Relaxed structures from a DFT study of the Σ11 (113)[1-10] symmetric tilt grain boundary in rock-salt ZrN

They can include metastable forms and reference structures, such as a clean host or a free molecule. Learned potentials proposed many of the starting structures, and made any amorphous part.

One form of the boundary (ZrN), relaxed in r2SCAN:
{"group": "Cmc2_1", "cell": {"a": 3.243, "b": 10.755, "c": 29.365}, "sites": [["N", "4a", 0, 0.0122, 0.741], ["N", "4a", 0, 0.0705, 0.5639], ["N", "4a", 0, 0.1126, 0.9217], ["N", "4a", 0, 0.1605, 0.3764], ["N", "4a", 0, 0.2006, 0.1121], ["N", "4a", 0, 0.2588, 0.7024], ["N", "4a", 0, 0.3406, 0.5152], ["N", "4a", 0, 0.3859, 0.9684], ["N", "4a", 0, 0.431, 0.3256], ["N", "4a", 0, 0.4736, 0.1554], ["Zr", "4a", 0, 0.0207, 0.9932], ["Zr", "4a", 0, 0.0602, 0.306], ["Zr", "4a", 0, 0.1022, 0.1838], ["Zr", "4a", 0, 0.1616, 0.6351], ["Zr", "4a", 0, 0.2039, 0.8498], ["Zr", "4a", 0, 0.2506, 0.4449], ["Zr", "4a", 0, 0.2934, 0.04], ["Zr", "4a", 0, 0.3519, 0.2451], ["Zr", "4a", 0, 0.4324, 0.5855], ["Zr", "4a", 0, 0.4774, 0.8972]]}

One form of the boundary (54 N and 54 Zr atoms), relaxed in r2SCAN:
108
Lattice="9.7281 0 0 1.6214 5.3774 0 0 0 26.5806" pbc="T T T"
N 0.819 0.346 0.297
N 4.062 0.345 0.311
N 7.305 0.344 0.323
Zr 2.444 1.813 0.981
Zr 5.674 1.821 0.956
Zr 8.936 1.821 0.958
N 4.075 3.243 1.702
N 10.531 3.248 1.708
N 7.31 3.263 1.723
Zr 2.454 4.734 2.33
Zr 5.657 4.722 2.411
Zr 8.941 4.752 2.426
N 2.439 0.798 3.044
N 5.679 0.8 3.038
N 8.932 0.823 3.012
Zr 0.738 2.145 3.791
Zr 4.131 2.143 3.782
Zr 7.308 2.237 3.827
N 5.682 3.71 4.413
N 8.942 3.714 4.419
N 0.805 0.966 5.506
N 4.057 1.015 5.546
N 7.287 1.028 5.547
Zr 4.059 4.938 5.604
Zr 7.29 4.967 5.605
Zr 10.523 4.946 5.686
N 2.443 3.589 6.702
Zr 0.872 2.022 7.338
Zr 3.977 2.027 7.346
Zr 7.28 1.94 7.391
N 2.426 0.621 8.036
N 5.669 0.612 8.027
N 8.91 0.586 8.003
Zr 5.7 4.539 8.731
Zr 8.888 4.509 8.726
Zr 2.414 4.556 8.686
N 4.027 3.074 9.444
N 10.555 3.075 9.447
N 7.284 3.055 9.458
Zr 2.43 1.616 10.15
Zr 5.672 1.604 10.115
Zr 8.904 1.609 10.116
N 0.807 0.145 10.794
N 4.041 0.143 10.812
N 7.291 0.142 10.811
Zr 7.289 4.049 11.495
Zr 4.045 4.053 11.516
Zr 10.534 4.06 11.511
N 2.425 2.586 12.19
N 5.67 2.58 12.173
N 8.906 2.583 12.188
Zr 0.807 1.131 12.897
Zr 4.046 1.133 12.902
Zr 7.282 1.131 12.913
N 4.044 5.034 13.613
N 7.287 5.033 13.601
N 10.53 5.031 13.587
Zr 2.414 3.556 14.249
Zr 5.675 3.557 14.247
Zr 8.906 3.564 14.271
N 0.819 2.129 14.999
N 4.04 2.114 15.013
N 7.275 2.134 14.993
Zr 8.895 0.643 15.62
Zr 2.408 0.626 15.716
Zr 5.693 0.655 15.702
N 2.417 4.555 16.302
N 5.67 4.577 16.328
N 8.911 4.579 16.334
Zr 4.042 3.14 17.117
Zr 7.219 3.235 17.072
Zr 10.611 3.232 17.081
N 2.408 1.664 17.71
N 5.667 1.667 17.703
N 4.062 4.35 18.837
N 7.292 4.362 18.837
N 10.545 4.412 18.797
Zr 4.06 0.411 18.895
Zr 7.291 0.44 18.894
Zr 0.826 0.431 18.976
N 8.906 1.789 19.992
Zr 7.372 3.351 20.636
Zr 10.477 3.356 20.628
Zr 4.069 3.438 20.681
N 2.44 4.791 21.294
N 5.681 4.765 21.317
N 8.923 4.756 21.327
Zr 5.65 0.839 22.021
Zr 8.935 0.822 21.976
Zr 2.462 0.869 22.016
N 0.795 2.302 22.737
N 4.066 2.323 22.748
N 7.322 2.304 22.734
Zr 2.446 3.769 23.406
Zr 5.678 3.773 23.405
Zr 8.92 3.761 23.44
N 4.058 5.235 24.101
N 7.308 5.234 24.102
N 10.542 5.232 24.085
Zr 0.816 1.317 24.802
Zr 4.061 1.328 24.785
Zr 7.305 1.325 24.806
N 2.443 2.795 25.479
N 5.679 2.798 25.464
N 8.925 2.792 25.48
Zr 4.067 4.246 26.203
Zr 7.304 4.244 26.192
Zr 10.543 4.246 26.187

One form of the boundary (36 N and 36 Zr atoms), relaxed in r2SCAN:
72
Lattice="3.2427 0 0 0 10.7549 0 0 0 26.4277" pbc="T T T"
Zr 1.621 6.913 0.34
Zr 0 1.549 0.362
N 0 8.412 0.997
N 1.621 2.991 1.075
Zr 0 4.469 1.72
Zr 1.621 9.866 1.699
N 1.621 5.931 2.439
N 0 0.545 2.469
Zr 0 7.402 3.099
Zr 1.621 2.037 3.211
N 1.621 8.866 3.729
N 0 3.441 3.885
Zr 1.621 4.9 4.499
Zr 0 10.268 4.598
N 0 6.406 4.967
N 1.621 0.979 5.163
Zr 0 2.274 6.245
Zr 1.621 7.478 6.282
N 0 9.006 6.266
N 0 6.307 7.549
Zr 1.621 4.75 7.943
Zr 0 10.013 8.049
N 0 3.316 8.571
N 1.621 8.686 8.797
Zr 1.621 1.851 9.267
Zr 0 7.221 9.431
N 0 0.385 10.11
N 1.621 5.742 10.088
Zr 0 4.267 10.713
Zr 1.621 9.719 10.832
N 1.621 2.835 11.428
N 0 8.226 11.517
Zr 0 1.38 12.129
Zr 1.621 6.755 12.218
N 0 5.271 12.824
N 1.621 10.678 12.875
Zr 1.621 3.842 13.554
Zr 0 9.206 13.576
N 0 2.343 14.211
N 1.621 7.764 14.289
Zr 1.621 0.889 14.913
Zr 0 6.285 14.934
N 1.621 4.824 15.653
N 0 10.21 15.683
Zr 0 3.353 16.313
Zr 1.621 8.718 16.425
N 1.621 1.889 16.942
N 0 7.314 17.098
Zr 1.621 5.855 17.712
Zr 0 0.487 17.812
N 0 4.349 18.181
N 1.621 9.776 18.376
N 0 1.749 19.48
Zr 1.621 3.277 19.496
Zr 0 8.481 19.459
N 0 4.448 20.763
Zr 1.621 6.005 21.157
Zr 0 0.742 21.263
N 0 7.439 21.785
N 1.621 2.069 22.01
Zr 1.621 8.904 22.481
Zr 0 3.534 22.645
N 1.621 5.013 23.301
N 0 10.37 23.324
Zr 0 6.488 23.926
Zr 1.621 1.036 24.046
N 1.621 7.919 24.642
N 0 2.529 24.731
Zr 0 9.374 25.342
Zr 1.621 3.999 25.431
N 0 5.484 26.038
N 1.621 0.077 26.089

One form of the boundary (ZrN), relaxed in r2SCAN:
{"group": "Cmcm", "cell": {"a": 3.243, "b": 10.755, "c": 26.455}, "sites": [["N", "4a", 0, 0, 0], ["N", "8f", 0, 0.0866, 0.702], ["N", "8f", 0, 0.1849, 0.1583], ["N", "8f", 0, 0.2726, 0.5523], ["N", "8f", 0, 0.4567, 0.1063], ["Zr", "4c", 0, 0.313, 0.25], ["Zr", "8f", 0, 0.0905, 0.0772], ["Zr", "8f", 0, 0.1828, 0.6326], ["Zr", "8f", 0, 0.3642, 0.026], ["Zr", "8f", 0, 0.4481, 0.684]]}

One form of the boundary (ZrN), relaxed in r2SCAN:
{"group": "Cmc2_1", "cell": {"a": 3.243, "b": 10.755, "c": 26.614}, "sites": [["N", "4a", 0, 0.0256, 0.3583], ["N", "4a", 0, 0.0623, 0.0661], ["N", "4a", 0, 0.1495, 0.7088], ["N", "4a", 0, 0.2074, 0.513], ["N", "4a", 0, 0.2477, 0.9079], ["N", "4a", 0, 0.2968, 0.3028], ["N", "4a", 0, 0.3352, 0.1148], ["N", "4a", 0, 0.3966, 0.6664], ["N", "4a", 0, 0.479, 0.4594], ["Zr", "4a", 0, 0.0351, 0.645], ["Zr", "4a", 0, 0.0757, 0.7801], ["Zr", "4a", 0, 0.1163, 0.4343], ["Zr", "4a", 0, 0.1555, 0.9871], ["Zr", "4a", 0, 0.2155, 0.213], ["Zr", "4a", 0, 0.2996, 0.5918], ["Zr", "4a", 0, 0.3399, 0.8287], ["Zr", "4a", 0, 0.3887, 0.3815], ["Zr", "4a", 0, 0.4291, 0.0376]]}

One form of the boundary (40 N and 40 Zr atoms), relaxed in r2SCAN:
80
Lattice="3.2427 0 0 0 10.7549 0 0 0 29.4966" pbc="T T T"
N 0 6.885 0.343
N 1.621 1.5 0.374
Zr 0 2.949 1.094
Zr 1.621 8.323 1.059
N 1.621 4.408 1.796
N 0 9.82 1.756
Zr 0 5.893 2.411
Zr 1.621 0.557 2.456
N 1.621 7.347 3.149
N 0 1.97 3.187
Zr 0 8.84 3.832
Zr 1.621 3.442 3.861
N 0 4.905 4.508
N 1.621 10.262 4.498
Zr 1.621 6.319 5.213
Zr 0 0.826 5.305
N 0 7.811 5.731
N 1.621 5.222 7.044
Zr 1.621 8.927 7.065
N 0 10.465 7.058
Zr 0 3.962 7.277
N 0 7.792 8.384
Zr 0 0.794 8.837
Zr 1.621 6.302 8.904
N 0 4.82 9.518
N 1.621 10.216 9.615
Zr 1.621 3.361 10.259
Zr 0 8.795 10.29
N 0 1.899 10.958
N 1.621 7.3 10.974
Zr 1.621 0.487 11.671
Zr 0 5.804 11.652
N 1.621 4.367 12.341
N 0 9.759 12.37
Zr 0 2.895 13.024
Zr 1.621 8.273 13.06
N 1.621 1.437 13.748
N 0 6.81 13.735
Zr 1.621 5.351 14.441
Zr 0 10.722 14.437
N 0 3.87 15.091
N 1.621 9.255 15.122
Zr 1.621 2.431 15.807
Zr 0 7.805 15.842
N 0 0.935 16.504
N 1.621 6.347 16.544
Zr 0 4.862 17.16
Zr 1.621 10.198 17.205
N 1.621 3.408 17.898
N 0 8.785 17.936
Zr 0 1.915 18.58
Zr 1.621 7.313 18.609
N 1.621 0.493 19.246
N 0 5.85 19.256
Zr 1.621 4.436 19.961
Zr 0 9.929 20.053
N 0 2.944 20.48
N 0 0.29 21.806
Zr 1.621 1.828 21.814
N 1.621 5.532 21.792
Zr 0 6.793 22.025
N 0 2.963 23.133
Zr 0 9.961 23.586
Zr 1.621 4.453 23.652
N 0 5.935 24.266
N 1.621 0.539 24.363
Zr 0 1.96 25.038
Zr 1.621 7.394 25.008
N 1.621 3.455 25.723
N 0 8.856 25.706
Zr 0 4.951 26.4
Zr 1.621 10.267 26.42
N 0 0.996 27.119
N 1.621 6.388 27.089
Zr 1.621 2.482 27.808
Zr 0 7.86 27.772
N 0 3.945 28.483
N 1.621 9.318 28.496
Zr 0 0.033 29.185
Zr 1.621 5.404 29.189

The cleaved cell (20 N and 20 Zr atoms, net moment 1 μB), relaxed in r2SCAN:
40
Lattice="3.2427 0 0 1.6214 5.3774 0 0 0 42.3652" pbc="T T F"
Zr 2.43 3.352 7.495
N 0.808 1.965 7.969
Zr 2.43 0.598 8.726
N 2.43 4.421 9.395
Zr 4.051 2.948 10.091
N 2.43 1.46 10.797
Zr 2.43 5.351 11.452
N 4.051 3.909 12.191
Zr 2.43 2.44 12.868
N 0.808 0.958 13.522
Zr 4.051 4.917 14.267
N 2.43 3.428 14.945
Zr 0.808 1.939 15.603
N 2.43 0.517 16.382
Zr 2.43 4.414 17.051
N 4.051 2.963 17.657
Zr 2.43 1.568 18.473
N 0.808 0.077 19.031
N 2.43 2.8 20.163
Zr 4.051 4.249 20.279
Zr 2.43 2.013 22.073
N 4.051 3.406 22.633
Zr 2.43 4.843 23.374
N 2.43 0.94 24.126
Zr 0.808 2.421 24.747
N 2.43 3.875 25.472
Zr 4.051 5.357 26.137
N 0.808 1.432 26.83
Zr 2.43 2.879 27.554
N 4.051 4.369 28.222
Zr 0.808 0.449 28.939
N 2.43 1.949 29.578
Zr 4.051 3.403 30.306
N 2.43 4.813 31.041
Zr 2.43 0.933 31.593
N 0.808 2.411 32.434
Zr 2.43 3.905 33.203
N 4.051 5.338 33.684
Zr 0.808 1.496 34.381
N 2.43 2.658 34.87
